Relaxed structures from a DFT study of these cases:
- tricarbonyl(1,3-cyclohexadiene)ruthenium adsorbed on a full inhibitor layer of acetic acid (bound by AcOH → C2H3O2* + ½ H2; 7.6 per nm²) on bare Ru(0001)
- the reaction [C2H3O2]* + Ru(chd)(CO)3 → [C2H3O2]Ru(chd)(CO)2* + CO (Ru(chd)(CO)3 = tricarbonyl(1,3-cyclohexadiene)ruthenium) at a full inhibitor layer of acetic acid (bound by AcOH → C2H3O2* + ½ H2; 7.6 per nm²) on bare Ru(0001)
- the reaction Ru(chd)(CO)3 → Ru(chd)(CO)2* + CO* (Ru(chd)(CO)3 = tricarbonyl(1,3-cyclohexadiene)ruthenium) at a full inhibitor layer of acetic acid (bound by AcOH → C2H3O2* + ½ H2; 7.6 per nm²) on bare Ru(0001)
- the reaction Ru(chd)(CO)3 → C9H7O3Ru* + H* (by C-H scission; Ru(chd)(CO)3 = tricarbonyl(1,3-cyclohexadiene)ruthenium) at a full inhibitor layer of acetic acid (bound by AcOH → C2H3O2* + ½ H2; 7.6 per nm²) on bare Ru(0001)
- tricarbonyl(1,3-cyclohexadiene)ruthenium adsorbed on a full inhibitor layer of acetic acid (bound by AcOH → C2H3O2* + ½ H2; 7.6 per nm²), less one molecule per cell, on bare Ru(0001)
- the reaction Ru(chd)(CO)3 → C9H7O3Ru* + H* (by C-H scission; Ru(chd)(CO)3 = tricarbonyl(1,3-cyclohexadiene)ruthenium) at a full inhibitor layer of acetic acid (bound by AcOH → C2H3O2* + ½ H2; 7.6 per nm²), less one molecule per cell, on bare Ru(0001)
- the reaction [C2H3O2]* + Ru(chd)(CO)3 → [C2H3O2]Ru(chd)(CO)2* + CO (Ru(chd)(CO)3 = tricarbonyl(1,3-cyclohexadiene)ruthenium) at a full inhibitor layer of acetic acid (bound by AcOH → C2H3O2* + ½ H2; 7.6 per nm²), less one molecule per cell, on bare Ru(0001)
- the reaction Ru(chd)(CO)3 → Ru(chd)(CO)2* + CO* (Ru(chd)(CO)3 = tricarbonyl(1,3-cyclohexadiene)ruthenium) at a full inhibitor layer of acetic acid (bound by AcOH → C2H3O2* + ½ H2; 7.6 per nm²), less one molecule per cell, on bare Ru(0001)

They can include metastable forms and reference structures, such as a clean host or a free molecule. Learned potentials proposed many of the starting structures, and made any amorphous part.

A slab (C32H44O26Ru101), relaxed in r2SCAN+rVV10 with the first 50 atoms held:
203
Lattice="13.485 0 0 -6.7425 11.6784 0 0 0 30" pbc="T T F"
Ru 0 1.557 6
Ru 2.697 1.557 6
Ru 5.394 1.557 6
Ru 8.091 1.557 6
Ru 10.788 1.557 6
Ru -1.349 3.893 6
Ru 1.348 3.893 6
Ru 4.045 3.893 6
Ru 6.742 3.893 6
Ru 9.439 3.893 6
Ru -2.697 6.229 6
Ru 0 6.229 6
Ru 2.697 6.229 6
Ru 5.394 6.229 6
Ru 8.091 6.229 6
Ru -4.046 8.564 6
Ru -1.349 8.564 6
Ru 1.348 8.564 6
Ru 4.045 8.564 6
Ru 6.742 8.564 6
Ru -5.394 10.9 6
Ru -2.697 10.9 6
Ru 0 10.9 6
Ru 2.697 10.9 6
Ru 5.394 10.9 6
Ru 1.348 0.779 8.126
Ru 4.045 0.779 8.126
Ru 6.742 0.779 8.126
Ru 9.439 0.779 8.126
Ru 12.136 0.779 8.126
Ru 0 3.114 8.126
Ru 2.697 3.114 8.126
Ru 5.394 3.114 8.126
Ru 8.091 3.114 8.126
Ru 10.788 3.114 8.126
Ru -1.349 5.45 8.126
Ru 1.348 5.45 8.126
Ru 4.045 5.45 8.126
Ru 6.742 5.45 8.126
Ru 9.439 5.45 8.126
Ru -2.697 7.786 8.126
Ru 0 7.786 8.126
Ru 2.697 7.786 8.126
Ru 5.394 7.786 8.126
Ru 8.091 7.786 8.126
Ru -4.046 10.121 8.126
Ru -1.349 10.121 8.126
Ru 1.348 10.121 8.126
Ru 4.045 10.121 8.126
Ru 6.742 10.121 8.126
Ru 0.004 1.562 10.243
Ru 4.048 3.889 10.244
Ru 2.687 6.224 10.24
Ru 5.388 6.225 10.248
Ru 1.35 8.568 10.249
Ru 4.048 8.566 10.241
Ru 2.703 1.552 10.255
Ru 5.4 1.554 10.255
Ru 8.093 1.554 10.252
Ru 10.79 1.56 10.259
Ru -1.348 3.893 10.255
Ru 1.35 3.896 10.251
Ru 6.749 3.897 10.252
Ru 9.444 3.892 10.265
Ru -2.706 6.229 10.254
Ru -0.005 6.23 10.252
Ru 8.091 6.224 10.265
Ru -4.044 8.56 10.259
Ru -1.352 8.566 10.254
Ru 6.747 8.57 10.263
Ru -5.406 10.89 10.263
Ru -2.699 10.898 10.258
Ru -0.004 10.899 10.256
Ru 2.698 10.905 10.257
Ru 5.408 10.901 10.255
Ru 5.392 7.783 12.242
Ru 1.354 0.753 12.28
Ru 4.079 0.795 12.304
Ru 6.777 0.755 12.292
Ru 9.488 0.794 12.316
Ru 12.142 0.781 12.28
Ru 0.037 3.113 12.291
Ru 2.677 3.122 12.288
Ru 5.394 3.092 12.281
Ru 8.098 3.117 12.287
Ru 10.824 3.137 12.307
Ru -1.373 5.444 12.287
Ru 4.034 5.445 12.269
Ru 9.396 5.437 12.319
Ru 1.333 5.481 12.294
Ru 6.68 5.459 12.3
Ru -2.689 7.798 12.3
Ru 0.024 7.775 12.284
Ru 2.73 7.801 12.275
Ru 8.089 7.776 12.298
Ru -4.065 10.148 12.295
Ru -1.367 10.1 12.298
Ru 1.336 10.139 12.295
Ru 4.043 10.097 12.274
Ru 6.729 10.065 12.347
H 7.479 7.339 14.163
O 1.412 0.595 14.323
O 6.941 0.591 14.339
O 12.034 0.752 14.302
O 5.332 2.93 14.327
O 0.257 3.093 14.345
O 2.495 3.152 14.347
O 8.131 3.254 14.322
O -1.468 5.326 14.339
O 4.101 5.488 14.318
O 0.17 7.636 14.332
O 2.95 7.936 14.345
O 3.972 9.921 14.321
O 9.791 0.822 14.392
O 4.234 0.977 14.383
O 11.009 3.328 14.384
O 9.116 5.273 14.395
O 6.335 5.541 14.389
O 1.28 5.692 14.357
O -2.582 7.968 14.353
O 6.591 9.807 14.448
O -1.46 9.91 14.35
O 1.248 10.291 14.368
O -4.142 10.382 14.352
H -4.589 8.274 14.83
C 10.936 0.756 14.925
C 4.817 1.95 14.932
C 1.376 3.086 14.926
C -1.955 4.333 14.943
C 8.561 4.268 14.934
C 5.193 5.548 14.935
C 0.755 6.687 14.923
C -2.008 8.935 14.934
C 3.446 8.946 14.92
C -4.741 11.337 14.925
C 0.71 11.281 14.934
C 7.896 7.896 15.035
C 6.974 9.017 15.375
H 7.965 7.138 15.811
C 11.065 0.672 16.416
C 4.932 1.99 16.427
C 1.372 3.024 16.423
C 8.386 4.235 16.422
C -1.912 4.387 16.44
C 5.119 5.687 16.427
C 0.797 6.76 16.419
C -1.984 8.927 16.43
C 3.488 8.976 16.41
C 0.639 11.308 16.43
C -4.776 11.35 16.414
H 7.318 4.221 16.627
O 6.597 9.197 16.564
H 5.969 2.203 16.687
H 4.1 5.937 16.715
H 0.901 7.797 16.729
H 4.533 9.036 16.714
H -0.408 11.345 16.723
H 4.873 11.438 16.655
H 0.987 0.002 16.756
H 2.719 0.365 16.787
H 7.865 0.536 16.796
H 11.67 1.512 16.757
H 0.478 2.517 16.777
H 2.255 2.507 16.785
H 4.313 2.803 16.808
H 8.803 3.302 16.805
H 1.389 4.042 16.815
H -0.872 4.333 16.758
H -2.323 5.338 16.779
H 1.62 6.166 16.811
H -0.145 6.385 16.82
H 5.818 6.45 16.777
H -2.454 8.03 16.82
H 3.011 8.1 16.835
H -0.952 8.984 16.768
H -2.503 9.811 16.804
H 3 9.882 16.765
H -4.575 10.361 16.812
H 10.098 0.683 16.913
H 4.622 1.053 16.883
H 11.022 3.566 16.887
H 5.392 4.743 16.898
H 8.845 5.085 16.913
H 1.101 10.429 16.868
O -3.837 6.807 18.326
C 8.708 7.489 18.332
H 4.464 7.582 18.424
Ru 7.211 8.548 18.656
H 4.696 10.014 18.95
C 5.145 7.929 19.189
C -5.33 10.084 19.159
H 6.098 5.99 19.525
C 5.289 9.308 19.527
O -4.774 10.953 19.682
C 6.079 7.046 19.766
C 7.053 7.712 20.607
H 7.88 7.099 20.955
C 5.542 9.687 20.974
H 5.903 10.716 21.02
H 4.596 9.665 21.528
C 6.56 8.729 21.617
H 7.416 9.286 22.004
H 6.117 8.207 22.473

A slab (C31H41O25Ru101), relaxed in r2SCAN+rVV10 with the first 50 atoms held:
198
Lattice="13.485 0 0 -6.7425 11.6784 0 0 0 30" pbc="T T F"
Ru 0 1.557 6
Ru 2.697 1.557 6
Ru 5.394 1.557 6
Ru 8.091 1.557 6
Ru 10.788 1.557 6
Ru -1.349 3.893 6
Ru 1.348 3.893 6
Ru 4.045 3.893 6
Ru 6.742 3.893 6
Ru 9.439 3.893 6
Ru -2.697 6.229 6
Ru 0 6.229 6
Ru 2.697 6.229 6
Ru 5.394 6.229 6
Ru 8.091 6.229 6
Ru -4.046 8.564 6
Ru -1.349 8.564 6
Ru 1.348 8.564 6
Ru 4.045 8.564 6
Ru 6.742 8.564 6
Ru -5.394 10.9 6
Ru -2.697 10.9 6
Ru 0 10.9 6
Ru 2.697 10.9 6
Ru 5.394 10.9 6
Ru 1.348 0.779 8.126
Ru 4.045 0.779 8.126
Ru 6.742 0.779 8.126
Ru 9.439 0.779 8.126
Ru 12.136 0.779 8.126
Ru 0 3.114 8.126
Ru 2.697 3.114 8.126
Ru 5.394 3.114 8.126
Ru 8.091 3.114 8.126
Ru 10.788 3.114 8.126
Ru -1.349 5.45 8.126
Ru 1.348 5.45 8.126
Ru 4.045 5.45 8.126
Ru 6.742 5.45 8.126
Ru 9.439 5.45 8.126
Ru -2.697 7.786 8.126
Ru 0 7.786 8.126
Ru 2.697 7.786 8.126
Ru 5.394 7.786 8.126
Ru 8.091 7.786 8.126
Ru -4.046 10.121 8.126
Ru -1.349 10.121 8.126
Ru 1.348 10.121 8.126
Ru 4.045 10.121 8.126
Ru 6.742 10.121 8.126
Ru 0.004 1.563 10.246
Ru 2.69 6.225 10.248
Ru 5.389 6.226 10.248
Ru 4.048 8.565 10.242
Ru 6.747 8.562 10.246
Ru -5.394 10.898 10.245
Ru 5.397 10.906 10.241
Ru 2.703 1.554 10.257
Ru 5.4 1.553 10.262
Ru 8.09 1.553 10.259
Ru 10.79 1.561 10.261
Ru -1.349 3.892 10.257
Ru 1.352 3.897 10.255
Ru 4.052 3.889 10.252
Ru 6.746 3.896 10.261
Ru 9.439 3.89 10.267
Ru -2.705 6.228 10.252
Ru -0.003 6.23 10.253
Ru 8.087 6.228 10.258
Ru -4.046 8.557 10.25
Ru -1.352 8.566 10.259
Ru 1.351 8.567 10.252
Ru -2.7 10.894 10.261
Ru -0.005 10.897 10.262
Ru 2.699 10.903 10.259
Ru 5.429 7.801 12.246
Ru 1.349 0.742 12.282
Ru 6.774 0.746 12.306
Ru 4.066 0.784 12.304
Ru 9.486 0.789 12.311
Ru 12.142 0.775 12.284
Ru 0.036 3.112 12.293
Ru 2.679 3.121 12.291
Ru 5.394 3.083 12.301
Ru 8.096 3.12 12.297
Ru 10.819 3.141 12.311
Ru -1.372 5.446 12.283
Ru 4.046 5.45 12.28
Ru 1.337 5.483 12.301
Ru 6.688 5.488 12.319
Ru 9.392 5.45 12.312
Ru -2.707 7.791 12.298
Ru 0.023 7.775 12.288
Ru 2.739 7.806 12.286
Ru 8.064 7.796 12.276
Ru -4.099 10.118 12.301
Ru -1.378 10.092 12.311
Ru 1.343 10.132 12.297
Ru 4.076 10.093 12.288
Ru 6.73 10.089 12.253
O 1.335 0.517 14.345
O 12.025 0.736 14.336
O 8.137 3.29 14.339
O -1.454 5.336 14.335
O 4.133 5.468 14.332
O 0.17 7.647 14.341
O 6.942 0.546 14.366
O 9.781 0.818 14.384
O 4.186 0.922 14.378
O 5.315 2.866 14.364
O 0.254 3.087 14.357
O 2.493 3.128 14.356
O 11.012 3.341 14.405
O 9.122 5.316 14.389
O 6.369 5.606 14.427
O 1.296 5.709 14.375
O -2.668 7.939 14.355
O 3.008 7.944 14.366
O 4.199 9.841 14.368
O -1.536 9.883 14.374
O -4.374 10.209 14.387
O 1.298 10.269 14.369
C 10.916 0.793 14.934
C 4.788 1.877 14.942
C 1.374 3.073 14.932
C -1.926 4.342 14.945
C 8.565 4.317 14.929
C 0.784 6.717 14.93
C -2.113 8.911 14.937
C 3.662 8.852 14.942
C -4.922 11.2 14.945
C 0.763 11.256 14.944
C 5.224 5.512 14.955
O 7.863 7.807 15.995
C 10.973 0.804 16.434
C 4.897 1.847 16.44
C 1.382 3.009 16.432
C 8.415 4.3 16.422
C -1.83 4.41 16.443
C 0.894 6.848 16.422
C 3.889 8.735 16.423
C -2.129 8.919 16.438
C -5.041 11.199 16.441
C 0.775 11.281 16.444
C 5.13 5.465 16.456
H 4.953 8.867 16.625
H 5.933 2.041 16.718
H 7.416 3.946 16.662
H -0.788 4.562 16.714
H 1.133 7.883 16.666
H -6.039 11.533 16.727
H 7.847 0.583 16.786
H 4.586 0.882 16.835
H 11.887 1.296 16.761
H 2.204 2.386 16.772
H 0.439 2.615 16.803
H 9.126 3.589 16.843
H 1.536 4.017 16.823
H 5.505 4.501 16.797
H -2.396 5.28 16.783
H 8.587 5.288 16.84
H 4.091 5.563 16.762
H 1.66 6.183 16.814
H 3.553 7.772 16.796
H -2.736 8.101 16.822
H -1.106 8.821 16.802
H -2.518 9.874 16.79
H -4.835 10.214 16.845
H 1.426 10.505 16.84
H -0.241 11.116 16.804
H 4.258 11.452 16.792
H 2.425 0.226 16.854
H 10.096 1.297 16.85
H 4.275 2.636 16.864
H 11.282 3.508 16.918
H 5.74 6.247 16.91
H -0.069 6.609 16.878
H 3.357 9.53 16.947
C 7.852 7.846 17.135
H 7.109 5.188 18.78
H 9.565 5.684 18.784
C 6.458 9.326 19.006
O 5.663 10.153 19.036
Ru 7.81 7.983 19.067
C -4.182 9.133 19.324
C 7.554 5.844 19.517
C 8.956 6.133 19.562
O -3.268 9.786 19.556
H 5.675 6.538 20.388
C 6.757 6.601 20.408
H -2.874 6.774 20.753
C 9.642 6.295 20.902
C 7.482 7.542 21.214
H 9.851 5.301 21.315
H 6.883 8.243 21.786
C 8.776 7.111 21.873
H -4.171 7.995 22.219
H 8.543 6.522 22.769

A slab (C31H41O25Ru101), relaxed in r2SCAN+rVV10 with the first 50 atoms held:
198
Lattice="13.485 0 0 -6.7425 11.6784 0 0 0 30" pbc="T T F"
Ru 0 1.557 6
Ru 2.697 1.557 6
Ru 5.394 1.557 6
Ru 8.091 1.557 6
Ru 10.788 1.557 6
Ru -1.349 3.893 6
Ru 1.348 3.893 6
Ru 4.045 3.893 6
Ru 6.742 3.893 6
Ru 9.439 3.893 6
Ru -2.697 6.229 6
Ru 0 6.229 6
Ru 2.697 6.229 6
Ru 5.394 6.229 6
Ru 8.091 6.229 6
Ru -4.046 8.564 6
Ru -1.349 8.564 6
Ru 1.348 8.564 6
Ru 4.045 8.564 6
Ru 6.742 8.564 6
Ru -5.394 10.9 6
Ru -2.697 10.9 6
Ru 0 10.9 6
Ru 2.697 10.9 6
Ru 5.394 10.9 6
Ru 1.348 0.779 8.126
Ru 4.045 0.779 8.126
Ru 6.742 0.779 8.126
Ru 9.439 0.779 8.126
Ru 12.136 0.779 8.126
Ru 0 3.114 8.126
Ru 2.697 3.114 8.126
Ru 5.394 3.114 8.126
Ru 8.091 3.114 8.126
Ru 10.788 3.114 8.126
Ru -1.349 5.45 8.126
Ru 1.348 5.45 8.126
Ru 4.045 5.45 8.126
Ru 6.742 5.45 8.126
Ru 9.439 5.45 8.126
Ru -2.697 7.786 8.126
Ru 0 7.786 8.126
Ru 2.697 7.786 8.126
Ru 5.394 7.786 8.126
Ru 8.091 7.786 8.126
Ru -4.046 10.121 8.126
Ru -1.349 10.121 8.126
Ru 1.348 10.121 8.126
Ru 4.045 10.121 8.126
Ru 6.742 10.121 8.126
Ru 2.689 6.225 10.249
Ru -4.051 8.557 10.245
Ru 4.05 8.568 10.246
Ru 6.742 8.559 10.243
Ru -2.694 10.9 10.246
Ru 0.009 1.559 10.257
Ru 2.702 1.556 10.254
Ru 5.399 1.553 10.26
Ru 8.089 1.555 10.258
Ru 10.79 1.563 10.261
Ru -1.348 3.89 10.259
Ru 1.349 3.899 10.258
Ru 4.052 3.891 10.253
Ru 6.747 3.895 10.26
Ru 9.44 3.891 10.269
Ru -2.704 6.228 10.253
Ru -0.003 6.232 10.255
Ru 5.388 6.225 10.251
Ru 8.09 6.226 10.255
Ru -1.35 8.565 10.257
Ru 1.35 8.567 10.253
Ru -5.398 10.899 10.251
Ru -0.003 10.897 10.263
Ru 2.7 10.904 10.26
Ru 5.401 10.902 10.251
Ru 5.417 7.791 12.247
Ru -4.056 10.107 12.246
Ru 1.361 0.732 12.295
Ru 6.77 0.748 12.306
Ru 4.057 0.78 12.3
Ru 9.479 0.793 12.307
Ru 12.131 0.785 12.289
Ru 0.036 3.109 12.303
Ru 2.677 3.122 12.288
Ru 5.392 3.083 12.301
Ru 8.093 3.123 12.299
Ru 10.818 3.142 12.314
Ru -1.371 5.444 12.281
Ru 1.334 5.487 12.305
Ru 4.044 5.451 12.282
Ru 6.69 5.485 12.311
Ru 9.393 5.454 12.313
Ru -2.717 7.794 12.297
Ru 0.018 7.779 12.29
Ru 2.737 7.806 12.287
Ru 8.083 7.792 12.269
Ru -1.385 10.097 12.307
Ru 1.342 10.134 12.299
Ru 4.064 10.099 12.287
Ru 6.767 10.104 12.296
O 11.988 0.775 14.347
O 2.499 3.135 14.344
O 8.127 3.304 14.343
O -1.459 5.347 14.332
O 4.139 5.472 14.338
O 0.136 7.654 14.343
O 1.361 0.433 14.369
O 6.922 0.551 14.364
O 9.745 0.836 14.381
O 4.17 0.923 14.363
O 5.302 2.867 14.365
O 0.261 3.069 14.38
O 11.006 3.353 14.412
O 9.119 5.327 14.391
O 1.278 5.722 14.381
O 6.373 5.656 14.415
O 2.996 7.943 14.368
O -2.745 7.978 14.372
O -1.611 9.92 14.383
O 4.125 9.877 14.357
O 6.98 10.165 14.373
O 1.265 10.267 14.373
C 10.875 0.824 14.939
C 4.752 1.883 14.936
C 1.391 3.072 14.938
C 8.556 4.331 14.932
C -1.937 4.358 14.947
C 0.746 6.721 14.934
C 3.617 8.879 14.937
C -5.968 11.154 14.947
C 0.728 11.254 14.945
C 5.232 5.551 14.953
C -2.18 8.946 14.952
O 7.975 7.869 16.089
C 10.922 0.854 16.439
C 4.808 1.865 16.437
C 1.449 2.991 16.436
C 8.398 4.322 16.424
C -1.851 4.447 16.444
C 0.823 6.844 16.429
C 3.841 8.788 16.421
C -5.981 11.17 16.447
C 0.714 11.276 16.445
C 5.15 5.528 16.455
C -2.208 8.967 16.455
H 4.913 8.872 16.609
H 2.062 2.135 16.713
H 7.385 4.003 16.659
H -0.81 4.594 16.722
H 1.143 7.856 16.678
H 0.47 0.477 16.801
H 7.853 0.551 16.793
H 4.405 0.933 16.828
H 10.006 1.277 16.846
H 11.788 1.429 16.763
H 5.845 1.987 16.752
H 4.229 2.703 16.825
H 1.933 3.89 16.821
H 5.432 4.533 16.798
H -2.409 5.329 16.762
H 8.599 5.305 16.84
H 4.128 5.724 16.77
H 3.466 7.852 16.821
H -2.727 8.094 16.845
H -1.184 8.991 16.828
H -2.703 9.879 16.795
H 6.817 10.42 16.827
H -4.973 10.964 16.819
H -0.319 11.196 16.785
H 4.299 11.514 16.811
H 0.457 2.886 16.867
H 9.082 3.589 16.852
H 11.243 3.56 16.933
H 1.512 6.116 16.851
H 5.837 6.25 16.898
H -0.173 6.698 16.851
H 3.354 9.623 16.925
H 1.296 10.453 16.854
C 7.912 7.931 17.227
H 9.85 5.984 18.661
H 7.48 5.192 18.881
Ru 7.879 8.05 19.156
C 6.318 9.15 19.198
C -4.303 9.422 19.337
O 5.39 9.821 19.284
C 9.271 6.351 19.503
O -3.494 10.217 19.511
C 7.914 5.893 19.583
H 6.059 6.352 20.639
C 7.124 6.539 20.561
H -2.537 7.162 20.55
C -3.428 6.573 20.778
H -3.069 5.606 21.151
C 7.803 7.549 21.319
C 9.199 7.275 21.84
H 7.182 8.168 21.959
H -3.828 8.218 22.145
H 9.128 6.661 22.746

A slab (C31H41O25Ru101), relaxed in r2SCAN+rVV10 with the first 50 atoms held:
198
Lattice="13.485 0 0 -6.7425 11.6784 0 0 0 30" pbc="T T F"
Ru 0 1.557 6
Ru 2.697 1.557 6
Ru 5.394 1.557 6
Ru 8.091 1.557 6
Ru 10.788 1.557 6
Ru -1.349 3.893 6
Ru 1.348 3.893 6
Ru 4.045 3.893 6
Ru 6.742 3.893 6
Ru 9.439 3.893 6
Ru -2.697 6.229 6
Ru 0 6.229 6
Ru 2.697 6.229 6
Ru 5.394 6.229 6
Ru 8.091 6.229 6
Ru -4.046 8.564 6
Ru -1.349 8.564 6
Ru 1.348 8.564 6
Ru 4.045 8.564 6
Ru 6.742 8.564 6
Ru -5.394 10.9 6
Ru -2.697 10.9 6
Ru 0 10.9 6
Ru 2.697 10.9 6
Ru 5.394 10.9 6
Ru 1.348 0.779 8.126
Ru 4.045 0.779 8.126
Ru 6.742 0.779 8.126
Ru 9.439 0.779 8.126
Ru 12.136 0.779 8.126
Ru 0 3.114 8.126
Ru 2.697 3.114 8.126
Ru 5.394 3.114 8.126
Ru 8.091 3.114 8.126
Ru 10.788 3.114 8.126
Ru -1.349 5.45 8.126
Ru 1.348 5.45 8.126
Ru 4.045 5.45 8.126
Ru 6.742 5.45 8.126
Ru 9.439 5.45 8.126
Ru -2.697 7.786 8.126
Ru 0 7.786 8.126
Ru 2.697 7.786 8.126
Ru 5.394 7.786 8.126
Ru 8.091 7.786 8.126
Ru -4.046 10.121 8.126
Ru -1.349 10.121 8.126
Ru 1.348 10.121 8.126
Ru 4.045 10.121 8.126
Ru 6.742 10.121 8.126
Ru 0.004 1.562 10.246
Ru -2.702 6.228 10.248
Ru 2.69 6.225 10.248
Ru 5.384 6.223 10.244
Ru -4.041 8.555 10.246
Ru 4.043 8.565 10.24
Ru 6.747 8.562 10.245
Ru -5.394 10.902 10.241
Ru 5.395 10.911 10.239
Ru 2.701 1.554 10.256
Ru 5.4 1.553 10.261
Ru 8.088 1.555 10.258
Ru 10.79 1.561 10.26
Ru -1.348 3.892 10.257
Ru 1.351 3.898 10.254
Ru 4.051 3.89 10.251
Ru 6.747 3.893 10.259
Ru 9.44 3.889 10.266
Ru -0.002 6.23 10.254
Ru 8.091 6.224 10.251
Ru -1.349 8.565 10.258
Ru 1.351 8.566 10.253
Ru -2.696 10.895 10.258
Ru -0.004 10.898 10.263
Ru 2.696 10.903 10.258
Ru 1.35 0.737 12.286
Ru 6.772 0.748 12.304
Ru 4.064 0.783 12.302
Ru 9.483 0.792 12.307
Ru 12.139 0.776 12.288
Ru 0.037 3.109 12.292
Ru 2.677 3.12 12.29
Ru 5.392 3.083 12.299
Ru 8.098 3.126 12.305
Ru 10.819 3.142 12.31
Ru -1.37 5.445 12.283
Ru 4.048 5.448 12.284
Ru 1.34 5.48 12.301
Ru 6.69 5.476 12.304
Ru 9.396 5.453 12.306
Ru -2.703 7.79 12.295
Ru 0.026 7.773 12.292
Ru 2.739 7.806 12.287
Ru 5.427 7.803 12.257
Ru 8.068 7.794 12.285
Ru -4.086 10.12 12.288
Ru -1.377 10.091 12.311
Ru 1.34 10.133 12.302
Ru 4.063 10.1 12.282
Ru 6.729 10.089 12.264
H 6.728 8.559 13.419
O 12.001 0.746 14.34
O 5.309 2.87 14.348
O 0.254 3.064 14.35
O 8.146 3.322 14.347
O -1.445 5.33 14.332
O 4.157 5.477 14.337
O 0.178 7.637 14.345
O -2.663 7.938 14.346
O 1.311 0.468 14.35
O 6.928 0.554 14.357
O 9.757 0.833 14.367
O 4.181 0.925 14.365
O 2.492 3.112 14.351
O 11.011 3.342 14.398
O 9.136 5.343 14.37
O 6.393 5.596 14.399
O 1.302 5.697 14.369
O 3.013 7.947 14.364
O -1.536 9.881 14.369
O 4.137 9.883 14.361
O -4.344 10.191 14.364
O 1.278 10.275 14.372
C 10.887 0.807 14.93
C 4.773 1.886 14.933
C 1.374 3.032 14.927
C -1.915 4.334 14.943
C 8.571 4.356 14.931
C 5.256 5.529 14.948
C 0.787 6.701 14.931
C -2.122 8.915 14.935
C 3.624 8.886 14.94
C -4.958 11.134 14.936
C 0.732 11.259 14.946
C 10.908 0.827 16.429
C 4.861 1.875 16.426
C 1.384 2.907 16.421
C -1.794 4.38 16.438
C 8.418 4.376 16.42
C 5.195 5.539 16.449
C 0.889 6.813 16.425
C 3.806 8.805 16.43
C -2.166 8.93 16.434
C -5.172 11.028 16.417
C 0.707 11.282 16.444
H 5.9 2.024 16.719
H 2.167 2.218 16.729
H 7.449 3.962 16.681
H -0.746 4.525 16.691
H 1.143 7.84 16.685
H 4.827 9.089 16.687
H -5.168 9.984 16.724
H -6.111 11.509 16.687
H 7.85 0.552 16.803
H 4.49 0.939 16.837
H 11.872 1.182 16.786
H 10.099 1.45 16.808
H 0.42 2.56 16.782
H 4.277 2.703 16.828
H 5.525 4.57 16.825
H -2.351 5.241 16.809
H 8.529 5.384 16.813
H 4.171 5.709 16.774
H 1.641 6.129 16.816
H 3.585 7.807 16.794
H -2.819 8.143 16.804
H -1.154 8.781 16.815
H -2.513 9.903 16.783
H -0.328 11.208 16.777
H 4.012 11.489 16.795
H 11.327 3.47 16.903
H 9.167 3.725 16.868
H 1.604 3.885 16.855
H 5.863 6.299 16.853
H -0.081 6.586 16.87
H 3.13 9.512 16.914
H 1.273 10.452 16.858
H -4.362 11.537 16.942
H 3.429 4.073 18.415
O 7.247 2.591 19.01
O -3.177 11.673 19.195
H 1.427 2.757 19.292
C 3.242 3.903 19.469
H 1.158 4.469 19.504
C 6.237 2.673 19.568
C 3.928 0.93 19.77
C 1.796 3.631 19.838
H 4.866 5.267 20.077
C 4.068 4.607 20.393
Ru 4.652 2.504 20.551
C 1.626 3.413 21.304
H 0.692 2.999 21.665
C 3.883 4.286 21.755
C 5.548 1.672 22.011
C 2.647 3.639 22.161
H 4.529 4.711 22.511
O 6.077 1.181 22.906
H 2.536 3.396 23.212
